Relaxed surfaces of LaPtSi2 (Cmcm)

Miller indices refer to the conventional cell with roughly a = 4.3 Å, b = 16.9 Å, c = 4.3 Å. A slab's termination, or an adsorbate's site, needn't be the most stable one. Unless it was free, the lattice is the bulk crystal's, which may come from another functional.

A (101) slab (14 La, 14 Pt and 28 Si atoms), relaxed in r2SCAN:
56
Lattice="6.1077 0 0 0 16.8933 0 0 0 27.8524" pbc="T T F"
Si 3.838 12.713 8.199
La 5.427 15.121 9.342
La 2.302 10.255 9.354
Pt 5.405 11.433 9.398
Pt 2.285 13.967 9.423
Si 5.375 9.088 9.535
Si 2.308 16.307 9.541
Si 2.283 4.256 9.757
Si 0.767 12.698 10.78
Si 3.815 12.66 10.828
Si 3.864 0.577 10.859
La 0.735 1.807 10.888
La 3.876 6.671 10.907
Si 0.782 7.88 10.882
Pt 3.796 2.942 10.958
Pt 0.744 5.53 10.962
Si 5.304 4.237 12.314
Pt 2.251 11.532 12.341
Pt 5.29 13.813 12.343
Si 2.235 4.215 12.388
Si 2.258 9.101 12.379
Si 5.335 16.236 12.384
La 5.308 10.27 12.465
La 2.263 15.079 12.459
Si 0.653 0.64 13.938
La 3.723 1.786 13.912
Pt 0.683 3.087 13.926
Pt 3.729 5.359 13.926
La 0.689 6.661 13.94
Si 3.759 7.807 13.914
Si 0.683 12.658 13.906
Si 3.729 12.682 13.946
La 2.15 10.261 15.393
La 5.212 15.07 15.388
Si 2.178 4.232 15.465
Si 5.216 4.209 15.538
Si 5.186 9.104 15.468
Pt 5.231 11.527 15.509
Pt 2.161 13.808 15.512
Si 2.155 16.239 15.473
La 0.536 1.776 16.946
Pt 3.668 2.917 16.89
Pt 0.617 5.505 16.894
Si 3.631 0.567 16.97
La 3.677 6.64 16.964
Si 0.549 7.87 16.994
Si 0.597 12.68 17.024
Si 3.645 12.642 17.072
Si 2.13 4.19 18.096
Si 2.105 9.033 18.311
Si 5.146 16.252 18.318
Pt 2.128 11.373 18.43
La 5.094 10.219 18.511
Pt 5.115 13.907 18.454
La 2.111 15.085 18.498
Si 0.575 12.627 19.653
